Relaxed structures: R-3m RbHoS2(10-14) on P63mc CdS(11-20)

4 cells of RbHoS2(10-14) on 3 of CdS(11-20), with [3-2-1-1] along [1-101]; the film is strained by +3.8% and −2.0% in the plane and −0.3% along its normal. The learned potential PET-MAD placed the film on the substrate, for up to three pairs of terminations. DFT then relaxed up to 6 Å on each side of the interface, with the rest of the substrate held and the rest of the film rigid, and the same atoms of each slab alone.

The interface (54 Cd, 28 Ho, 28 Rb and 110 S atoms), relaxed in r2SCAN+rVV10:
220
Lattice="6.7608 7.1867 0 -13.5215 7.1867 0 0 0 51.2" pbc="T T F"
S 0.743 2.268 6.807
S -2.638 4.918 6.811
S 4.123 4.918 6.811
S -6.018 9.455 6.807
S 0.743 9.455 6.807
S -2.638 12.104 6.811
Cd -3.713 2.802 7.426
Cd -7.093 4.382 7.425
Cd -0.332 4.382 7.425
Cd -10.474 9.989 7.426
Cd -3.713 9.989 7.426
Cd -7.093 11.569 7.425
Cd -0.008 1.165 8.929
Cd -10.15 6.02 8.932
Cd -3.39 6.02 8.932
Cd 3.371 6.02 8.932
Cd -6.769 8.352 8.929
Cd -0.008 8.352 8.929
S -5.955 5.948 9.028
S 0.806 5.948 9.028
S -9.335 8.425 9.029
S -2.574 8.425 9.029
S 4.187 8.425 9.029
S -5.955 13.135 9.028
Cd -3.404 2.417 11.122
S 0.809 2.373 11.05
Cd -6.784 4.767 11.122
S -2.571 4.813 11.052
Cd -0.023 4.767 11.122
S 4.19 4.813 11.052
Cd -10.165 9.604 11.122
S -5.952 9.56 11.05
Cd -3.404 9.604 11.122
S 0.809 9.56 11.05
Cd -6.784 11.954 11.122
S -2.571 11.999 11.052
Cd 0.003 1.198 13.148
Cd -10.138 5.989 13.148
S -5.918 5.989 13.148
Cd -3.378 5.989 13.148
S 0.842 5.989 13.148
Cd 3.383 5.989 13.148
S -9.299 8.385 13.148
Cd -6.758 8.385 13.148
S -2.538 8.384 13.148
Cd 0.003 8.385 13.148
S 4.223 8.385 13.148
S -5.918 13.176 13.148
Cd -3.378 2.396 15.222
S 0.842 2.396 15.222
Cd -6.758 4.791 15.222
S -2.538 4.791 15.222
Cd 0.003 4.791 15.222
S 4.223 4.791 15.222
Cd -10.138 9.582 15.222
S -5.918 9.582 15.222
Cd -3.378 9.582 15.222
S 0.842 9.582 15.222
Cd -6.758 11.978 15.222
S -2.538 11.978 15.222
Cd 0.003 1.198 17.297
Cd -10.138 5.989 17.297
S -5.918 5.989 17.297
Cd -3.378 5.989 17.297
S 0.842 5.989 17.297
Cd 3.383 5.989 17.297
S -9.299 8.385 17.297
Cd -6.758 8.385 17.297
S -2.538 8.384 17.297
Cd 0.003 8.385 17.297
S 4.223 8.385 17.297
S -5.918 13.176 17.297
Cd -0.039 4.641 19.204
Cd -3.454 2.409 19.334
S -2.554 4.771 19.33
S 4.311 4.789 19.328
Cd -3.407 9.618 19.321
S 0.779 9.671 19.321
S 0.898 2.311 19.383
Cd -6.858 4.878 19.391
Cd -10.061 9.586 19.382
S -5.946 9.579 19.37
Cd -6.633 12.028 19.482
S -2.645 12.065 19.498
S 0.793 5.998 21.167
Cd 3.327 6.055 21.263
Cd -0.044 8.375 21.318
Cd -0.086 1.027 21.362
Cd -3.422 5.945 21.402
S -2.567 8.373 21.401
S 4.152 8.413 21.389
S -5.936 6.018 21.465
Cd -6.672 8.451 21.563
S -9.276 8.556 21.589
Cd -10.119 6.167 21.672
S -5.953 13.078 21.722
Cd -0.346 4.505 22.718
Cd -3.304 10.286 22.826
Cd -10.682 9.982 23.13
S -5.651 9.779 23.399
S 0.482 2.299 23.468
Cd -6.357 4.545 23.502
S -2.654 4.719 23.458
S 3.746 5.048 23.51
S 0.782 9.244 23.485
Cd -3.424 2.229 23.605
S -8.914 5.079 23.657
Cd -7.292 11.677 23.675
Rb -3.338 7.385 25.396
S -5.22 4.665 25.844
S 3.629 8.358 25.923
Rb -13.149 7.57 26.09
Rb -1.135 3.818 26.203
S -6.632 8.055 26.208
S -7.91 11.813 26.235
Ho 2.95 5.698 26.318
Ho 0.914 9.216 26.283
Rb -4.702 11.001 26.274
Ho -7.666 5.635 26.432
S 0.378 6.59 26.441
S 2.153 3.144 26.51
S -10.068 6.82 26.627
S -1.608 10.12 26.565
Ho -8.891 9.248 26.666
Rb -4.032 4.904 29.04
S 2.851 5.698 29.022
S 1.077 9.259 29.003
S -7.455 5.603 29.086
Rb -2.305 1.334 29.2
Ho 0.224 6.674 29.215
Rb -5.622 8.385 29.235
S -9.026 9.252 29.235
Ho 1.923 3.11 29.272
Ho -9.999 6.646 29.31
Ho -1.531 10.198 29.256
Rb -7.327 12.101 29.337
S -0.623 4.099 29.442
S -2.333 7.622 29.461
S -12.519 7.742 29.464
S -4.08 11.26 29.493
S 1.93 3.069 32.001
S -9.902 6.663 32.001
S 0.239 6.663 32.001
S -1.451 10.256 32.001
Ho -0.662 4.108 32.219
Rb -6.58 5.908 32.22
Rb 3.561 5.908 32.22
Ho -12.493 7.702 32.219
Ho -2.352 7.702 32.219
Rb -8.271 9.501 32.22
Rb 1.871 9.501 32.22
Ho -4.042 11.295 32.219
S -1.567 1.557 32.438
S -3.257 5.15 32.438
S -4.947 8.744 32.438
S -6.637 12.337 32.438
S -0.637 4.134 34.966
S -12.469 7.727 34.966
S -2.328 7.727 34.966
S -4.018 11.32 34.966
Ho -1.539 1.579 35.185
Rb 2.684 3.379 35.185
Ho -3.229 5.173 35.185
Rb -9.147 6.972 35.185
Rb 0.994 6.972 35.185
Ho -4.919 8.766 35.185
Rb -0.697 10.566 35.185
Ho -6.61 12.359 35.185
S -4.134 2.622 35.403
S -5.824 6.215 35.403
S 4.317 6.215 35.403
S -7.514 9.808 35.403
S -1.514 1.605 37.931
S -3.205 5.198 37.931
S -4.895 8.791 37.931
S -6.585 12.385 37.931
Ho -4.106 2.644 38.149
Ho -5.796 6.237 38.149
Ho 4.345 6.237 38.149
Ho -7.486 9.831 38.149
Rb 0.117 4.443 38.15
Rb -11.715 8.037 38.15
Rb -1.573 8.037 38.15
Rb -3.264 11.63 38.15
S -6.701 3.686 38.368
S 3.44 3.686 38.368
S -8.391 7.279 38.368
S 1.75 7.279 38.368
S -4.107 2.657 40.956
S -5.797 6.25 40.956
S 4.344 6.25 40.956
S -7.487 9.844 40.956
Rb -0.822 1.859 41.148
Rb -2.512 5.452 41.148
Rb -4.202 9.045 41.148
Rb -5.893 12.639 41.148
Ho -6.659 3.674 41.151
S 0.87 4.668 41.237
Ho -8.349 7.268 41.151
Ho 1.792 7.268 41.151
S -10.961 8.261 41.237
S -0.82 8.261 41.237
Ho -10.04 10.861 41.151
S -2.511 11.854 41.237
S -6.786 3.621 43.914
S 3.355 3.621 43.914
Ho 0.748 4.618 43.879
S -8.476 7.215 43.914
S 1.665 7.215 43.914
Ho -11.084 8.212 43.879
Ho -0.943 8.212 43.879
Ho -2.633 11.805 43.879
S -0.007 2.085 44.299
Rb -3.428 2.845 44.338
S -1.697 5.678 44.299
Rb -5.118 6.438 44.338
Rb 5.023 6.438 44.338
S -3.387 9.272 44.299
Rb -6.808 10.031 44.338
S -5.078 12.865 44.299

The strained slab of R-3m RbHoS2(10-14) alone (28 Ho, 28 Rb and 56 S atoms), relaxed in r2SCAN+rVV10:
112
Lattice="6.7608 7.1867 0 -13.5215 7.1867 0 0 0 32" pbc="T T F"
Rb -1.388 3.881 6.871
S -4.836 4.639 6.934
Rb -13.218 7.475 6.861
Rb -3.075 7.474 6.868
S -6.526 8.232 6.934
S 3.615 8.232 6.933
Rb -4.773 11.069 6.872
S -8.216 11.825 6.934
S 1.975 3.112 7.319
S -9.856 6.705 7.319
S 0.285 6.705 7.32
S -1.405 10.298 7.32
Ho -7.267 5.701 7.362
Ho 2.875 5.702 7.362
Ho -8.957 9.294 7.362
Ho 1.185 9.295 7.362
S -7.39 5.655 9.971
S 2.752 5.655 9.971
S -9.08 9.248 9.971
S 1.062 9.248 9.971
Rb -2.298 1.282 10.068
Ho 1.843 3.058 10.065
Rb -3.991 4.877 10.069
Ho -9.989 6.652 10.065
Ho 0.154 6.652 10.066
Rb -5.676 8.466 10.068
Ho -1.537 10.245 10.066
Rb -7.368 12.06 10.069
S -0.694 4.085 10.259
S -12.525 7.678 10.258
S -2.383 7.678 10.259
S -4.074 11.271 10.259
S 1.892 3.06 12.826
S -9.94 6.653 12.826
S 0.201 6.653 12.826
S -1.489 10.246 12.826
Ho -0.7 4.099 13.044
Rb -6.618 5.898 13.044
Rb 3.523 5.898 13.044
Ho -12.532 7.692 13.044
Ho -2.39 7.692 13.044
Rb -8.309 9.491 13.044
Rb 1.832 9.491 13.044
Ho -4.081 11.285 13.044
S -1.605 1.548 13.263
S -3.295 5.141 13.263
S -4.985 8.734 13.263
S -6.675 12.328 13.263
S -0.676 4.124 15.791
S -12.507 7.718 15.791
S -2.366 7.718 15.791
S -4.056 11.311 15.791
Ho -1.577 1.57 16.009
Rb 2.646 3.369 16.009
Ho -3.267 5.163 16.009
Rb -9.186 6.963 16.009
Rb 0.956 6.963 16.009
Ho -4.958 8.757 16.009
Rb -0.735 10.556 16.009
Ho -6.648 12.35 16.009
S -4.172 2.612 16.228
S -5.862 6.205 16.228
S 4.279 6.205 16.228
S -7.552 9.799 16.228
S -1.553 1.595 18.756
S -3.243 5.189 18.756
S -4.933 8.782 18.756
S -6.623 12.375 18.756
Ho -4.144 2.634 18.974
Rb 0.079 4.434 18.974
Ho -5.834 6.228 18.974
Ho 4.307 6.228 18.974
Rb -11.753 8.027 18.974
Rb -1.611 8.027 18.974
Ho -7.524 9.821 18.974
Rb -3.302 11.62 18.974
S -6.739 3.676 19.192
S 3.402 3.676 19.192
S -8.429 7.27 19.192
S 1.712 7.27 19.192
S -4.145 2.647 21.78
S -5.835 6.241 21.78
S 4.306 6.241 21.78
S -7.525 9.834 21.78
Rb -0.86 1.849 21.972
Ho -6.697 3.665 21.975
Ho 3.444 3.665 21.975
Rb -2.55 5.442 21.972
Ho -8.387 7.258 21.975
Ho 1.754 7.258 21.975
Rb -4.241 9.036 21.972
Rb -5.931 12.629 21.972
S 0.832 4.658 22.061
S -11 8.252 22.061
S -0.859 8.252 22.061
S -2.549 11.845 22.061
S 3.317 3.612 24.738
Ho 0.709 4.609 24.703
S -8.514 7.205 24.738
S 1.627 7.205 24.738
Ho -11.122 8.202 24.703
Ho -0.981 8.202 24.703
S -0.063 10.798 24.738
Ho -2.671 11.795 24.703
S -0.045 2.075 25.123
S -1.735 5.669 25.123
S -3.425 9.262 25.123
S -5.116 12.855 25.123
Rb -3.466 2.835 25.162
Rb -5.156 6.428 25.162
Rb 4.985 6.428 25.162
Rb -6.846 10.022 25.162
